Relaxed structures from a DFT study of randomly placed Ta vacancies in Ta2N (P-3m1); 12.1 per 100 lattice sites, or 18% of the Ta sites

They can include metastable forms, forms that only their symmetry keeps from distorting, and reference structures, such as a clean host or a free molecule. Many lattices were held, and may come from another functional. Learned potentials proposed many of the starting structures, and made any amorphous part.

A periodic cell (66 N and 108 Ta atoms), relaxed in PBEsol with the lattice free:
174
Lattice="6.1563 -5.1343 9.6179 9.1721 10.5032 0.1658 -7.5257 7.929 9.6347" pbc="T T T"
N 9.126 10.433 0.2
Ta 0.026 1.666 1.348
Ta 4.527 4.37 1.283
Ta 6.07 6.868 1.301
Ta 7.704 9.569 1.484
Ta 3.053 3.424 3.604
Ta 6.139 3.595 3.638
Ta 4.568 6.189 3.626
Ta 7.608 6.394 3.634
Ta 4.573 0.872 3.688
Ta 0.05 3.518 3.665
Ta 1.585 6.122 3.662
Ta 3.064 8.646 3.662
Ta 4.652 11.426 3.875
Ta 7.776 11.212 3.96
N 3.008 10.489 4.585
N 4.534 7.978 4.709
N 3.065 5.256 4.801
N 1.566 7.96 4.817
N 3.082 0.053 4.868
N -1.5 2.624 4.85
N 1.564 2.709 4.942
N 4.619 2.69 4.88
N 7.666 2.785 4.915
N 0.08 5.291 4.877
N 6.098 5.46 4.881
N 4.733 13.146 4.944
N 9.104 5.491 4.997
N 7.51 7.931 4.982
N 6.124 10.743 5.038
N 10.733 7.994 5.06
N 9.176 10.529 5.175
Ta 1.553 -0.755 6.033
Ta 0.045 7.124 5.984
Ta 5.871 7.356 6
Ta 1.636 9.734 5.951
Ta 3.102 1.74 6.076
Ta 0.088 1.754 6.082
Ta 6.148 1.815 6.101
Ta -1.443 4.469 6.062
Ta 1.629 4.49 6.13
Ta 4.542 4.509 6.089
Ta 7.537 4.612 6.076
Ta 8.987 7.318 6.052
Ta 12.385 7.114 6.233
Ta 6.181 12.355 6.228
N 2.985 10.361 7.446
Ta 6.156 -1.697 8.395
Ta 1.616 0.904 8.416
Ta -2.908 3.536 8.439
Ta -4.452 6.144 8.407
Ta -1.454 6.209 8.371
Ta 1.626 6.175 8.435
Ta 4.689 6.229 8.373
Ta -2.953 8.803 8.424
Ta 1.578 11.386 8.382
Ta 3.1 -1.703 8.474
Ta 4.642 1.011 8.491
Ta 7.615 1.021 8.452
Ta 0.145 3.587 8.511
Ta 3.083 3.641 8.461
Ta 6.205 3.55 8.532
Ta 3.192 8.718 8.531
Ta 0.136 8.799 8.455
Ta -1.478 11.422 8.462
Ta 0.094 14.043 8.515
Ta 7.803 6.067 8.561
Ta 13.773 6.223 8.598
Ta 9.3 8.749 8.616
Ta 7.762 11.431 8.616
Ta 12.258 3.611 8.698
Ta 6.294 8.851 8.651
Ta 3.276 14.029 8.714
N 7.634 2.72 9.624
N 0.097 5.371 9.641
N 4.65 -2.566 9.739
N 7.636 -2.499 9.688
N 3.132 0.091 9.69
N 6.16 0.084 9.667
N 9.16 0.192 9.703
N -1.454 2.642 9.708
N 1.637 2.683 9.684
N 4.615 2.711 9.712
N 10.749 2.665 9.729
N -2.932 5.296 9.707
N 6.161 5.296 9.7
N 3.158 5.379 9.702
N 9.195 5.364 9.661
N -4.47 7.859 9.67
N -1.397 7.928 9.672
N 1.667 8.008 9.686
N -2.974 10.525 9.719
N 0.163 10.545 9.671
N -1.396 13.106 9.735
N 1.665 13.059 9.701
N 7.751 7.867 9.802
N 4.7 8.026 9.78
N 4.723 13.134 9.792
N 0.107 15.765 9.786
N 3.195 15.766 9.849
N 12.366 5.276 9.893
N 10.802 7.941 9.855
N 6.27 10.495 9.856
N 9.26 10.528 9.864
Ta 9.092 2.056 10.747
Ta 4.682 -0.828 10.878
Ta 7.638 -0.728 10.917
Ta 0.096 1.87 10.927
Ta 3.073 1.903 10.894
Ta -1.36 4.451 10.883
Ta 4.578 4.466 10.871
Ta 9.326 6.826 10.876
Ta -5.994 6.973 10.907
Ta 6.154 6.953 10.881
Ta -2.938 7.064 10.927
Ta 0.181 7.067 10.871
Ta 3.131 7.1 10.918
Ta -4.491 9.655 10.911
Ta -1.369 9.681 10.89
Ta 6.137 12.201 10.938
Ta 0.196 12.164 10.957
Ta 1.643 14.755 10.959
Ta 12.271 6.962 11.065
Ta 7.825 9.669 11.123
Ta 10.823 9.685 11.112
Ta 4.691 14.853 11.108
Ta 0.176 3.558 13.238
Ta 1.611 6.315 13.217
Ta 0.191 8.988 13.178
Ta 3.166 -1.386 13.31
Ta 3.176 3.669 13.328
Ta 6.042 3.73 13.296
Ta -1.387 6.251 13.267
Ta 4.7 6.286 13.278
Ta 7.758 6.581 13.31
Ta 3.24 8.88 13.326
Ta -4.389 6.307 13.351
Ta 7.714 11.488 13.368
Ta 6.261 14.123 13.364
Ta 9.351 8.969 13.513
Ta 4.706 11.634 13.536
Ta 1.729 11.663 13.479
Ta 3.17 14.256 13.473
N 4.685 2.76 14.407
N 6.27 5.438 14.45
N -1.293 8.074 14.424
N 3.24 0.158 14.506
N -1.359 2.722 14.481
N 1.674 2.717 14.483
N -2.915 5.379 14.473
N 0.152 5.363 14.49
N 3.155 5.388 14.46
N 1.704 8.022 14.499
N 4.678 8.032 14.541
N 7.765 8.099 14.61
N 3.189 10.713 14.645
N 6.216 10.681 14.648
N 9.183 10.615 14.665
N 4.689 13.332 14.713
Ta 0.18 1.773 15.642
Ta 3.217 1.836 15.583
Ta -1.377 4.512 15.692
Ta 0.087 7.138 15.704
Ta 6.239 7.146 15.709
Ta 1.71 9.712 15.707
Ta 1.69 4.518 15.752
Ta 3.194 7.028 15.752
Ta 7.669 9.736 15.796
Ta 4.66 9.773 15.776
Ta 6.204 12.431 15.935
Ta 0.132 3.624 18.096
Ta 1.659 6.296 18.111
Ta 3.147 8.929 18.057
Ta 7.828 11.495 18.193

A periodic cell (66 N and 108 Ta atoms), relaxed in PBEsol with the lattice free:
174
Lattice="10.637 7.8421 -0.1166 -4.7113 7.9035 9.6474 7.5469 -7.9178 9.5162" pbc="T T T"
Ta 3.357 2.007 1.106
Ta 9.201 6.973 1.057
Ta 7.454 6.137 3.449
Ta 3.074 -1.726 3.511
Ta 4.528 0.902 3.475
Ta 9.027 3.428 3.495
Ta 2.907 3.566 3.522
Ta 10.53 6.006 3.531
Ta 4.421 6.101 3.48
Ta 9.182 8.754 3.507
Ta -0.02 3.546 3.649
Ta 6.031 3.485 3.577
N 12.145 5.187 4.487
N 10.509 2.524 4.582
N 10.461 7.693 4.639
N 3.025 0.011 4.665
N 4.477 2.613 4.748
N 7.536 2.635 4.741
N 9.078 5.196 4.674
N 4.498 7.835 4.742
N 7.569 7.874 4.668
N 9.053 10.522 4.685
N 4.469 -2.644 4.758
N 5.984 -0.056 4.778
N 9.061 -0.085 4.792
N 1.485 2.686 4.772
N 2.981 5.229 4.811
N -0.056 5.251 4.819
N 6 5.297 4.782
Ta 2.949 1.733 5.819
Ta 9.108 1.69 5.849
Ta 12.029 1.732 5.817
Ta 13.465 4.392 5.813
Ta 9.064 6.964 5.846
Ta 5.995 -3.491 5.937
Ta 6.056 1.707 5.939
Ta 5.965 7.02 5.924
Ta 7.586 9.666 5.854
Ta 4.371 -0.884 6.008
Ta 7.5 -0.871 5.954
Ta 4.545 4.347 6.026
Ta 1.447 4.398 6.031
Ta 7.615 4.386 5.993
Ta -0.01 7.013 5.991
Ta 2.994 7.003 5.965
Ta -1.595 4.356 6.083
Ta 13.576 0.697 8.174
Ta 16.658 0.891 8.188
Ta 12.125 3.421 8.24
Ta 15.114 3.439 8.221
Ta 11.848 -2.018 8.321
Ta 6.184 -1.882 8.318
Ta 4.442 0.815 8.275
Ta 7.54 0.781 8.318
Ta 10.525 0.795 8.252
Ta 5.965 3.475 8.317
Ta 8.978 3.485 8.272
Ta 2.909 8.632 8.312
Ta 8.697 8.61 8.286
Ta -0.12 8.75 8.319
Ta 7.486 11.416 8.269
Ta 2.985 -1.841 8.434
Ta 2.848 3.452 8.369
Ta 1.374 6.084 8.42
Ta 10.319 6.123 8.372
Ta 4.579 6.15 8.391
Ta 4.465 11.515 8.389
Ta -0.064 3.611 8.473
N 11.958 5.283 9.23
N 13.591 -2.658 9.329
N 13.585 2.51 9.388
N 10.299 7.845 9.393
N 8.987 10.443 9.449
N 5.954 -5.3 9.532
N 10.512 -2.756 9.51
N 4.496 -2.633 9.52
N 12.047 -0.153 9.456
N 3.046 -0.079 9.542
N 15.124 -0.099 9.454
N 1.367 2.48 9.46
N 4.418 2.574 9.55
N 7.524 2.607 9.533
N 10.555 2.602 9.496
N 3.012 5.254 9.47
N 3.028 10.469 9.528
N 5.974 10.57 9.505
N 4.52 13.204 9.467
N 7.541 -7.764 9.562
N 7.466 -2.708 9.61
N 5.992 -0.093 9.551
N 9.05 0.017 9.553
N 5.91 5.156 9.591
N 8.966 5.215 9.55
N -0.13 5.284 9.595
N 4.424 7.825 9.586
N 1.412 7.888 9.588
N 7.488 7.914 9.605
N 0.164 10.453 9.65
N 7.536 12.971 9.585
N 9.101 -5.372 9.704
N -1.592 8.141 9.704
Ta 13.597 -1.091 10.637
Ta 4.53 9.55 10.587
Ta 10.578 9.492 10.594
Ta 7.403 -6.053 10.747
Ta 9.053 -3.506 10.651
Ta 10.524 -1.003 10.692
Ta 2.829 1.613 10.675
Ta 5.974 1.714 10.748
Ta 12.1 1.7 10.656
Ta 15.021 1.667 10.65
Ta 7.453 4.411 10.707
Ta 10.706 4.409 10.702
Ta -0.179 7.033 10.748
Ta 7.491 9.622 10.689
Ta 6.011 12.391 10.679
Ta 5.937 -3.555 10.764
Ta 4.476 -0.953 10.794
Ta 7.564 -0.909 10.787
Ta 9.051 1.771 10.776
Ta 4.416 4.33 10.817
Ta -1.577 4.458 10.789
Ta 2.929 6.871 10.809
Ta 8.897 6.952 10.77
Ta 1.638 9.604 10.875
Ta 15.048 3.506 12.94
Ta 11.996 3.395 13.049
Ta 8.878 8.717 13.015
Ta 6.013 -1.803 13.122
Ta 7.498 0.823 13.129
Ta 10.492 0.801 13.102
Ta 4.439 0.884 13.107
Ta 13.535 0.87 13.055
Ta 2.853 3.495 13.133
Ta 5.919 3.517 13.107
Ta 8.961 3.499 13.068
Ta 7.454 6.12 13.145
Ta 10.565 6.098 13.082
Ta 13.492 6.103 13.094
Ta 7.262 11.286 13.067
Ta 1.366 0.845 13.153
Ta -0.216 3.473 13.201
Ta 1.345 6.221 13.164
Ta 4.294 6.212 13.171
N 10.468 7.893 14.246
N 5.937 -0.014 14.347
N 9.012 -0.008 14.341
N 7.47 2.588 14.332
N 10.511 2.588 14.286
N 13.534 2.56 14.287
N 5.862 5.235 14.349
N 12.022 5.192 14.305
N 8.981 5.255 14.287
N 7.476 7.849 14.339
N 8.883 10.504 14.284
N 4.427 -2.62 14.35
N 2.944 -0.04 14.41
N 1.37 2.576 14.396
N 4.369 2.673 14.368
N 2.905 5.242 14.381
Ta 13.524 4.251 15.429
Ta 10.553 4.352 15.495
Ta 5.973 7.035 15.53
Ta 9.098 7.007 15.514
Ta 10.47 9.607 15.487
Ta 4.471 -0.877 15.58
Ta 2.902 1.664 15.619
Ta 5.946 1.729 15.621
Ta 9.07 1.783 15.565
Ta 4.423 4.38 15.64
Ta 7.462 4.375 15.561
Ta 9.003 3.463 17.929
Ta 10.445 6.02 17.92
Ta 4.374 0.958 18.122

A periodic cell (66 N and 108 Ta atoms), relaxed in PBEsol with the lattice free:
174
Lattice="-6.1309 5.2806 9.617 -10.5872 -7.874 -4.7451 3.0196 -10.5471 9.5812" pbc="T T T"
Ta -4.585 -4.43 -1.25
Ta -7.627 -4.329 -1.287
Ta -10.567 -9.591 -1.21
Ta -12.149 -7.098 -1.177
N -9.06 -10.494 0.037
N -10.601 -7.885 0.044
N -7.573 -7.89 0.014
N -12.057 -5.232 -0.005
N -9.127 -5.223 -0.034
N -6.127 -5.247 -0.022
N -0.052 -0.069 0.019
N -4.565 -2.687 0.054
Ta -9.088 -8.775 1.241
Ta -10.594 -6.099 1.216
Ta -7.625 -6.144 1.158
Ta -13.557 -6.042 1.243
Ta -3.077 -3.66 1.235
Ta -6.046 -3.643 1.202
Ta -1.562 -0.87 1.215
Ta -8.956 -13.971 1.283
Ta -6.053 -8.73 1.292
Ta -9.143 -3.488 1.303
Ta -5.985 -6.978 3.532
Ta -4.44 -9.708 3.606
Ta -7.591 -9.569 3.609
Ta -9.105 -7.046 3.639
Ta -10.627 -4.397 3.564
Ta -7.579 -4.359 3.62
Ta -1.497 -4.437 3.623
Ta -4.575 -4.295 3.583
Ta -3.029 -1.814 3.618
Ta -9.094 -1.71 3.596
Ta -4.634 0.926 3.625
Ta -9.245 -12.411 3.701
Ta -5.826 -12.4 3.684
Ta -12.21 -7.001 3.657
Ta -2.911 -7.004 3.691
Ta -13.713 -4.363 3.701
Ta -7.643 -14.984 3.844
Ta -10.576 -9.643 3.77
N -6.072 -15.822 4.746
N -7.547 -13.107 4.726
N -4.466 -13.149 4.754
N -9.019 -10.604 4.799
N -6.017 -10.588 4.791
N -7.503 -7.874 4.788
N -4.503 -7.915 4.819
N -1.49 -7.883 4.81
N -9.142 -5.26 4.844
N -3.06 -5.234 4.81
N 0.126 -5.231 4.786
N -10.691 -2.596 4.813
N -7.63 -2.626 4.817
N -4.555 -2.63 4.822
N -1.499 -2.65 4.815
N -9.105 0.008 4.835
N -6.104 0.021 4.803
N -3.036 0.015 4.823
N -10.659 -7.878 4.851
N -12.161 -5.272 4.887
N -6.069 -5.271 4.858
N -13.74 -2.556 4.89
N -3.079 -10.467 4.95
Ta -7.537 -11.441 5.925
Ta -0.011 -8.777 5.944
Ta -1.519 -11.369 6.019
Ta -6.054 -8.787 6.017
Ta -2.923 -8.698 6.047
Ta -10.61 -6.193 5.992
Ta -6.088 -3.48 6.023
Ta 0.106 -3.533 6.017
Ta -7.525 -0.897 6.036
Ta -4.576 -0.865 5.986
Ta -10.612 -0.835 6.014
Ta -13.798 -0.693 5.961
Ta -6.08 1.816 6.017
Ta -4.49 -11.506 6.058
Ta -7.583 -6.205 6.061
Ta -4.481 -6.111 6.058
Ta -15.251 -3.583 6.062
Ta -3.003 -3.55 6.057
Ta -12.228 -3.527 6.073
Ta -9.172 -3.481 6.06
Ta -1.544 -0.899 6.074
Ta 1.458 -9.731 8.323
Ta -0.124 -7.103 8.277
Ta -1.544 -4.395 8.325
Ta -10.617 -14.882 8.448
Ta -7.554 -14.812 8.444
Ta -12.19 -12.303 8.434
Ta -3.047 -12.301 8.417
Ta -0.093 -12.328 8.416
Ta -6.133 -12.226 8.381
Ta -4.617 -9.671 8.388
Ta -1.576 -9.708 8.428
Ta -13.736 -9.634 8.444
Ta -7.634 -9.608 8.412
Ta -15.12 -6.982 8.445
Ta -9.155 -6.935 8.441
Ta -10.707 -4.385 8.37
Ta -4.581 -4.407 8.448
Ta -7.66 -4.345 8.375
Ta -3.06 -1.751 8.374
Ta -12.192 -1.706 8.423
Ta -6.114 -1.734 8.444
Ta -7.627 0.847 8.419
Ta -4.589 0.932 8.357
Ta -6.235 3.458 8.35
Ta -6.112 -6.981 8.473
Ta -3.13 -7.014 8.462
Ta -13.674 -4.281 8.491
Ta -9.155 -1.701 8.465
Ta -10.626 -9.533 8.689
N -10.713 -13.18 9.467
N -13.746 -7.956 9.512
N 1.387 -7.918 9.507
N -0.073 -5.364 9.541
N -1.553 -2.668 9.542
N -3.1 -0.012 9.545
N -7.612 -13.189 9.585
N -12.128 -10.491 9.633
N -0.05 -10.549 9.629
N -12.188 -5.172 9.614
N -3.047 -5.243 9.643
N -10.677 -2.602 9.62
N -9.179 0.037 9.563
N -6.077 0 9.616
N -4.655 2.644 9.614
N -4.558 -13.16 9.654
N -3.066 -10.557 9.66
N -6.186 -10.514 9.669
N -4.581 -7.913 9.661
N -1.54 -7.92 9.653
N -7.655 -7.819 9.71
N -9.199 -5.2 9.674
N -6.124 -5.205 9.654
N -7.634 -2.566 9.668
N -4.565 -2.619 9.662
N -7.691 2.591 9.677
N -9.181 -10.334 9.759
N -10.579 -7.929 9.794
Ta -7.766 -11.507 10.708
Ta -4.671 -11.341 10.821
Ta -3.045 -8.811 10.841
Ta 0.086 -8.778 10.792
Ta -10.786 -6.099 10.756
Ta -1.49 -6.094 10.801
Ta -2.914 -3.48 10.781
Ta -9.187 -3.434 10.845
Ta -6.121 -3.436 10.848
Ta -4.495 -0.772 10.804
Ta -11.996 -13.917 10.891
Ta -13.542 -11.283 10.871
Ta -6.059 -8.684 10.878
Ta -7.566 -6.017 10.899
Ta -6.121 1.673 10.856
Ta -9.041 -8.635 11.026
Ta -3.119 -7 13.15
Ta -9.131 -12.245 13.232
Ta -4.621 -9.685 13.17
Ta -6.226 -7.062 13.25
Ta -4.721 -4.427 13.174
Ta -6.191 -1.715 13.22
Ta -12.348 -12.289 13.288
N -9.193 -10.598 14.442
N -4.645 -7.898 14.39
N -1.552 -7.839 14.382
N -6.181 -5.278 14.402
N -3.053 -5.214 14.444
N -4.613 -2.625 14.401
N -7.613 -7.864 14.474
Ta -9.154 -8.748 15.468
Ta -4.56 -6.108 15.616
Ta -6.114 -8.811 15.65
